Relaxed structures from a DFT study of an interstitial N2 molecule in amorphous In-Ga oxide (In:Ga = 1:2)

They can include metastable forms and reference structures, such as a clean host or a free molecule. Learned potentials proposed many of the starting structures, and made any amorphous part.

A periodic cell (Ga48In24N2O108), relaxed in r2SCAN:
182
Lattice="12.9683 0 0 0 12.9683 0 0 0 12.9683" pbc="T T T"
O 6.868 4.752 0.131
O 11.098 10.241 0.123
In 8.578 6.019 0.277
In 10.197 3.183 0.508
O 3.884 10.907 0.525
O 10.278 7.208 0.592
Ga 4.817 12.412 0.578
Ga 4.394 2.406 0.733
O 12.169 4.956 0.813
In 3.735 5.806 0.759
Ga 1.075 11.738 0.801
Ga 8.046 0.437 0.932
O 9.328 12.087 0.869
Ga 12.348 1.273 1.115
Ga 0.87 4.187 1.099
O 5.465 8.611 1.14
O 1.043 9.929 1.056
O 2.01 0.191 1.302
O 12.376 12.412 1.302
Ga 7.341 9.092 1.421
O 6.038 2.263 1.646
Ga 11.723 6.601 1.559
Ga 6.786 3.978 1.745
O 8.845 4.282 1.721
Ga 10.985 11.172 1.749
O 7.725 7.221 1.839
O 10.716 1.742 1.866
O 0.463 2.588 1.988
O 3.088 7.441 1.999
O 3.286 2.455 2.203
O 2.059 5.06 2.204
O 5.041 5.147 2.314
O 6.584 10.716 2.441
O 4.646 12.925 2.406
O 0.095 7.339 2.562
Ga 4.424 8.491 2.643
O 8.835 9.403 2.62
Ga 2.887 0.744 2.747
O 7.932 0.504 2.811
Ga 0.477 9.311 2.803
O 11.683 9.787 2.946
O 10.491 6.287 3.059
Ga 1.771 6.783 3.21
Ga 9.007 7.651 3.192
Ga 5.177 11.4 3.379
In 8.329 11.355 3.369
O 10.367 11.908 3.398
O 1.238 10.989 3.528
In 6.112 1.359 3.646
In 3.523 4.083 3.574
O 6.994 4.161 3.589
In 10.183 1.035 3.724
O 4.044 10.018 3.698
In 9.068 4.596 3.773
Ga 6.179 5.926 3.768
Ga 0.231 2.616 3.856
O 5.517 7.702 3.888
O 1.666 8.496 4.065
O 12.384 1.015 4.155
O 8.018 6.444 4.37
O 2.466 0.417 4.5
O 9.861 2.917 4.547
O 12.361 4.102 4.509
O 4.387 2.401 4.669
O 2.415 5.666 4.666
Ga 11.286 6.596 4.721
Ga 2.333 10.072 4.798
O 5.811 12.427 4.756
O 1.791 3.067 4.894
O 10.055 8.031 4.948
In 10.892 10.083 4.893
In 0.557 12.434 4.87
O 4.973 5.185 5.017
O 12.962 6.527 5.315
O 8.862 10.638 5.254
O 6.994 2.085 5.378
Ga 0.849 4.799 5.497
O 9.554 0.445 5.685
In 5.316 8.706 5.679
Ga 2.938 1.715 5.803
O 10.204 5.521 5.828
In 5.591 3.467 6.046
Ga 8.818 6.909 6.138
O 12.47 9.205 6.078
O 3.374 9.267 6.115
Ga 3.6 5.978 6.237
O 1.5 11.147 6.228
O 11.853 11.753 6.241
In 10.915 3.553 6.257
O 7.457 8.272 6.367
Ga 8.245 1.45 6.495
Ga 0.534 7.745 6.637
Ga 7.875 10.043 6.624
Ga 10.967 0.285 6.84
O 6.063 10.38 6.796
In 5.38 12.331 6.842
O 4.873 7.122 6.933
O 11.924 1.847 6.957
O 4.385 1.178 7.125
O 3.732 4.295 7.112
O 1.988 6.581 7.063
O 1.693 1.223 7.223
O 0.198 4.162 7.169
O 7.722 5.755 7.153
O 9.14 2.809 7.332
Ga 0.01 10.558 7.376
O 7.316 0.189 7.597
Ga 2.964 9.788 7.806
O 3.568 11.556 7.901
Ga 0.436 2.406 8.045
O 6.106 3.304 8.032
O 9.656 7.745 7.963
O 12.534 6.928 8.124
In 6.604 7.223 8.11
O 1.241 9.103 8.097
O 8.868 10.593 8.066
In 8.028 4.168 8.403
Ga 2.258 12.795 8.374
O 10.132 0.095 8.474
Ga 4.587 4.572 8.729
In 1.187 5.422 8.651
Ga 8.47 12.269 8.729
Ga 10.817 6.573 8.757
O 11.762 9.763 8.766
O 0.691 11.823 8.846
O 10.072 4.924 8.901
Ga 9.968 9.351 8.876
In 4.989 1.626 9.125
O 4.066 8.907 9.063
O 7.061 8.827 9.343
O 1.35 3.412 9.45
O 5.771 5.843 9.35
Ga 0.009 8.405 9.517
O 12.545 1.537 9.615
O 3.103 5.474 9.597
Ga 5.551 9.89 9.6
O 5.913 11.68 9.589
O 3.076 0.695 9.843
Ga 10.903 0.79 10.01
O 4.547 3.344 10.127
O 1.167 7.068 10.272
O 9.782 2.233 10.413
O 7.696 3.971 10.445
O 11.444 7.255 10.422
In 3.344 7.374 10.424
O 6.575 1.283 10.481
Ga 10.325 4.057 10.494
N 2.864 10.715 10.457
O 12.178 4.276 10.631
Ga 0.006 11.496 10.577
O 8.445 12.261 10.59
O 9.501 9.349 10.675
N 3.607 11.357 10.943
O 11.292 12.201 10.921
Ga 0.089 2.648 11.011
O 0.199 9.664 11.018
Ga 6.657 12.501 11.049
Ga 7.983 2.311 11.128
In 2.82 3.868 11.105
Ga 7.54 8.675 11.231
In 6.2 5.365 11.305
O 5.656 9.39 11.388
O 7.73 6.892 11.493
Ga 2.475 0.644 11.644
In 12.834 5.923 11.696
O 1.665 2.258 11.923
O 4.513 6.492 11.928
O 1.182 12.252 11.887
In 9.58 11.164 11.988
O 9.853 4.678 12.113
In 10.91 8.467 12.089
O 2.859 8.599 12.105
O 11.938 2.141 12.485
O 1.592 4.965 12.48
Ga 1.104 8.911 12.5
O 4.104 0.891 12.598
O 8.023 9.635 12.748
O 4.117 3.92 12.798
Ga 4.45 9.344 12.757
O 8.455 1.89 12.85
O 12.805 7.625 12.862
O 6.572 12.548 12.908

A periodic cell (Ga48In24N2O108), relaxed in HSE06:
182
Lattice="12.9683 0 0 0 12.9683 0 0 0 12.9683" pbc="T T T"
O 11.088 10.241 0.117
O 6.842 4.79 0.152
In 8.587 6.01 0.296
In 10.133 3.133 0.494
O 3.902 10.9 0.516
O 10.292 7.194 0.575
Ga 4.803 12.416 0.569
Ga 4.37 2.403 0.753
O 12.19 4.99 0.804
In 3.755 5.793 0.773
Ga 1.063 11.755 0.783
O 9.332 12.096 0.83
Ga 8.024 0.408 0.92
O 1.037 9.949 1.044
Ga 12.339 1.294 1.106
Ga 0.867 4.206 1.104
O 5.48 8.622 1.158
O 2.006 0.183 1.317
O 12.37 12.432 1.281
Ga 7.361 9.091 1.422
Ga 11.728 6.607 1.562
O 6.011 2.277 1.669
Ga 6.755 3.989 1.749
O 8.832 4.272 1.713
Ga 10.986 11.189 1.733
O 7.751 7.229 1.839
O 10.709 1.745 1.864
O 0.447 2.604 1.986
O 3.117 7.424 2.011
O 3.276 2.445 2.229
O 2.063 5.063 2.208
O 5.026 5.133 2.338
O 4.642 12.913 2.398
O 0.107 7.356 2.545
O 6.603 10.705 2.473
O 8.844 9.397 2.632
Ga 4.444 8.48 2.657
O 7.902 0.478 2.793
Ga 2.889 0.729 2.753
Ga 0.489 9.321 2.792
O 11.703 9.828 2.957
O 10.495 6.288 3.061
Ga 1.779 6.787 3.205
Ga 9.007 7.647 3.207
In 8.343 11.345 3.376
Ga 5.183 11.397 3.377
O 10.351 11.927 3.367
O 1.258 10.983 3.526
In 6.108 1.351 3.648
In 3.511 4.076 3.585
O 6.998 4.18 3.583
In 10.194 1.036 3.716
In 9.059 4.598 3.749
O 4.06 10.01 3.699
Ga 6.17 5.909 3.803
Ga 0.233 2.611 3.853
O 5.519 7.684 3.91
O 1.673 8.498 4.052
O 12.389 1.011 4.159
O 8.026 6.436 4.38
O 2.446 0.419 4.501
O 9.852 2.922 4.513
O 12.357 4.085 4.527
O 4.371 2.395 4.685
O 2.411 5.661 4.67
Ga 11.279 6.574 4.73
Ga 2.343 10.062 4.797
In 0.553 12.414 4.847
O 5.768 12.448 4.753
O 1.786 3.065 4.883
In 10.904 10.059 4.892
O 4.968 5.158 5.037
O 10.062 8.017 4.952
O 12.957 6.523 5.313
O 8.896 10.635 5.254
O 6.98 2.088 5.374
Ga 0.847 4.796 5.495
O 9.567 0.472 5.676
In 5.324 8.705 5.684
Ga 2.922 1.708 5.798
O 10.204 5.507 5.833
In 5.559 3.437 6.07
Ga 8.823 6.9 6.148
O 12.469 9.203 6.081
O 3.392 9.279 6.116
In 10.891 3.533 6.222
Ga 3.6 5.975 6.245
O 1.495 11.141 6.21
O 11.863 11.761 6.229
O 7.468 8.267 6.377
Ga 8.236 1.448 6.485
Ga 0.522 7.737 6.643
Ga 7.896 10.033 6.614
O 6.089 10.391 6.73
Ga 10.981 0.294 6.827
In 5.381 12.324 6.837
O 4.884 7.123 6.923
O 11.92 1.869 6.958
O 4.393 1.166 7.138
O 3.734 4.31 7.137
O 1.994 6.598 7.06
O 1.706 1.245 7.241
O 0.245 4.171 7.171
O 7.741 5.767 7.188
O 9.122 2.82 7.312
Ga 0.019 10.559 7.368
O 7.328 0.168 7.577
Ga 2.969 9.781 7.807
O 3.566 11.553 7.888
Ga 0.44 2.431 8.047
O 6.103 3.313 8.037
O 9.684 7.744 7.966
O 12.543 6.921 8.133
In 6.599 7.217 8.108
O 1.242 9.109 8.09
O 8.87 10.579 8.068
In 8.03 4.165 8.407
Ga 2.265 12.797 8.368
O 10.138 0.102 8.458
In 1.213 5.436 8.643
Ga 8.486 12.262 8.712
Ga 4.589 4.579 8.751
Ga 10.826 6.57 8.773
O 11.772 9.764 8.76
O 0.697 11.832 8.836
O 10.057 4.936 8.936
Ga 9.982 9.346 8.877
In 4.975 1.633 9.125
O 4.057 8.901 9.078
O 5.771 5.85 9.364
O 7.054 8.802 9.353
O 1.327 3.445 9.468
Ga 0.017 8.412 9.517
O 12.531 1.57 9.61
O 3.107 5.484 9.614
Ga 5.55 9.86 9.628
O 5.914 11.641 9.599
O 3.083 0.686 9.84
Ga 10.902 0.801 9.995
O 4.513 3.331 10.12
O 1.175 7.075 10.268
O 9.771 2.233 10.413
O 7.664 3.962 10.438
O 11.457 7.274 10.422
In 3.343 7.371 10.447
O 6.571 1.266 10.452
Ga 10.323 4.057 10.512
N 2.869 10.726 10.46
Ga 0.012 11.504 10.563
O 8.447 12.251 10.572
O 12.162 4.298 10.668
O 9.512 9.349 10.677
N 3.614 11.358 10.941
O 11.298 12.21 10.898
Ga 0.074 2.67 11.013
O 0.221 9.681 11.004
Ga 6.663 12.492 11.03
Ga 7.966 2.304 11.111
In 2.812 3.876 11.114
Ga 7.553 8.67 11.238
In 6.228 5.405 11.313
O 5.66 9.346 11.402
O 7.756 6.895 11.514
Ga 2.47 0.657 11.629
In 12.857 5.94 11.7
O 1.653 2.261 11.904
O 4.51 6.478 11.941
O 1.187 12.262 11.876
In 9.593 11.167 11.967
O 9.807 4.635 12.128
In 10.912 8.466 12.093
O 2.864 8.599 12.113
O 11.918 2.15 12.482
O 1.588 4.96 12.479
Ga 1.109 8.929 12.492
O 4.082 0.896 12.61
O 8.026 9.64 12.745
O 8.413 1.87 12.838
O 4.087 3.91 12.816
O 12.812 7.646 12.842
Ga 4.459 9.332 12.771
O 6.553 12.545 12.888

A periodic cell (Ga48In24O108), relaxed in r2SCAN:
180
Lattice="12.9683 0 0 0 12.9683 0 0 0 12.9683" pbc="T T T"
O 11.105 10.195 0.108
O 6.862 4.794 0.194
In 8.585 6.036 0.248
O 3.813 11.086 0.202
In 10.39 3.234 0.519
O 10.281 7.198 0.587
Ga 4.894 12.447 0.566
Ga 4.437 2.437 0.724
O 12.136 4.904 0.848
In 3.732 5.813 0.766
Ga 1.154 11.689 0.764
O 9.381 12.089 0.842
Ga 8.121 0.453 0.934
Ga 12.436 1.212 1.134
Ga 0.859 4.157 1.115
O 5.402 8.737 1.136
O 1.077 9.886 1.056
O 12.424 12.346 1.245
O 1.956 0.222 1.288
Ga 7.315 9.113 1.405
O 6.089 2.199 1.608
Ga 7.085 3.77 1.64
Ga 11.716 6.583 1.561
O 8.964 4.251 1.71
Ga 11.018 11.154 1.726
O 10.782 1.705 1.846
O 7.699 7.235 1.807
O 0.496 2.567 2.023
O 3.036 7.472 1.961
O 3.327 2.453 2.189
O 2.028 5.057 2.204
O 4.898 5.223 2.388
O 6.595 10.761 2.416
O 4.633 12.895 2.387
O 0.083 7.317 2.565
Ga 4.397 8.466 2.642
O 8.809 9.396 2.618
Ga 2.893 0.745 2.716
O 7.983 0.52 2.816
Ga 0.48 9.284 2.797
O 11.684 9.758 2.927
O 10.474 6.283 3.054
Ga 1.769 6.76 3.201
Ga 8.974 7.64 3.18
Ga 5.188 11.394 3.388
In 8.349 11.358 3.359
O 10.393 11.895 3.378
O 7.006 4.133 3.458
O 1.243 10.961 3.516
In 6.131 1.367 3.64
In 3.524 4.075 3.581
In 10.206 1.028 3.707
Ga 6.149 5.876 3.699
O 4.026 10.029 3.659
In 9.068 4.592 3.794
Ga 0.251 2.594 3.887
O 5.506 7.687 3.876
O 1.661 8.466 4.069
O 12.403 0.988 4.161
O 7.991 6.415 4.35
O 2.476 0.405 4.476
O 9.877 2.907 4.54
O 12.38 4.079 4.533
O 4.4 2.383 4.661
O 2.441 5.652 4.668
Ga 11.276 6.596 4.715
O 5.83 12.447 4.736
Ga 2.348 10.041 4.78
O 1.811 3.047 4.92
O 10.029 8.015 4.943
In 10.893 10.063 4.872
In 0.578 12.403 4.864
O 5.042 5.168 5.065
O 8.874 10.634 5.242
O 12.954 6.508 5.303
O 7.025 2.103 5.365
Ga 0.87 4.797 5.517
O 9.566 0.436 5.678
In 5.332 8.655 5.687
Ga 2.954 1.682 5.802
O 10.191 5.503 5.81
In 5.579 3.42 6.082
Ga 8.795 6.884 6.126
O 3.39 9.234 6.099
O 12.452 9.174 6.06
O 1.511 11.097 6.217
O 11.87 11.734 6.232
In 10.929 3.539 6.261
Ga 3.634 5.95 6.25
O 7.453 8.252 6.371
Ga 8.257 1.441 6.492
Ga 0.534 7.716 6.625
Ga 7.88 10.027 6.603
O 6.074 10.379 6.729
Ga 10.987 0.269 6.821
In 5.385 12.316 6.814
O 11.944 1.827 6.947
O 1.98 6.516 7.042
O 4.851 7.13 7.007
O 4.419 1.172 7.114
O 3.749 4.269 7.13
O 1.726 1.174 7.242
O 0.208 4.134 7.18
O 7.723 5.75 7.18
O 9.15 2.796 7.339
Ga 0.005 10.52 7.358
O 7.325 0.166 7.6
Ga 2.94 9.778 7.777
O 3.595 11.522 7.869
Ga 0.461 2.369 8.035
O 9.641 7.719 7.97
O 8.875 10.57 8.047
O 6.132 3.252 8.056
O 12.53 6.896 8.11
O 1.229 9.048 8.058
In 6.614 7.221 8.15
In 8.029 4.153 8.421
Ga 2.297 12.739 8.4
O 10.167 0.074 8.467
In 1.212 5.381 8.655
Ga 10.812 6.544 8.741
O 11.765 9.732 8.749
Ga 8.511 12.253 8.705
Ga 4.608 4.518 8.75
O 0.743 11.746 8.844
O 10.09 4.886 8.889
Ga 9.972 9.329 8.863
In 5.044 1.536 9.148
O 3.933 8.998 9.165
O 6.963 8.885 9.339
O 1.38 3.369 9.443
O 5.807 5.785 9.36
Ga 0.007 8.358 9.493
O 12.584 1.49 9.604
O 3.13 5.439 9.62
Ga 5.434 9.956 9.666
O 5.754 11.753 9.693
O 3.179 0.541 9.865
Ga 10.945 0.754 10.006
O 4.547 3.263 10.117
O 1.164 7.016 10.254
O 9.826 2.196 10.443
O 11.445 7.212 10.41
In 3.333 7.357 10.429
O 6.654 1.282 10.503
O 7.727 3.97 10.477
Ga 10.351 4.029 10.487
O 12.203 4.219 10.628
Ga 0.055 11.444 10.57
O 8.446 12.186 10.559
O 9.495 9.316 10.658
O 11.339 12.166 10.917
Ga 0.154 2.598 10.998
O 0.2 9.607 10.994
In 2.842 3.81 11.112
Ga 6.687 12.5 11.069
Ga 8.037 2.317 11.168
Ga 7.5 8.69 11.214
In 6.193 5.346 11.334
O 5.647 9.408 11.414
O 7.707 6.901 11.474
Ga 2.571 0.53 11.641
In 12.838 5.882 11.673
O 1.313 12.107 11.839
O 1.736 2.15 11.869
O 4.517 6.505 11.938
In 9.596 11.129 11.974
O 9.884 4.679 12.1
In 10.915 8.432 12.062
O 2.839 8.634 12.052
O 12.046 2.126 12.511
O 1.559 4.875 12.471
Ga 1.094 8.883 12.49
O 4.17 0.922 12.597
Ga 4.384 9.427 12.719
O 8.021 9.635 12.733
O 4.162 3.945 12.778
O 8.482 1.969 12.918
O 12.812 7.573 12.853
O 6.652 12.554 12.927
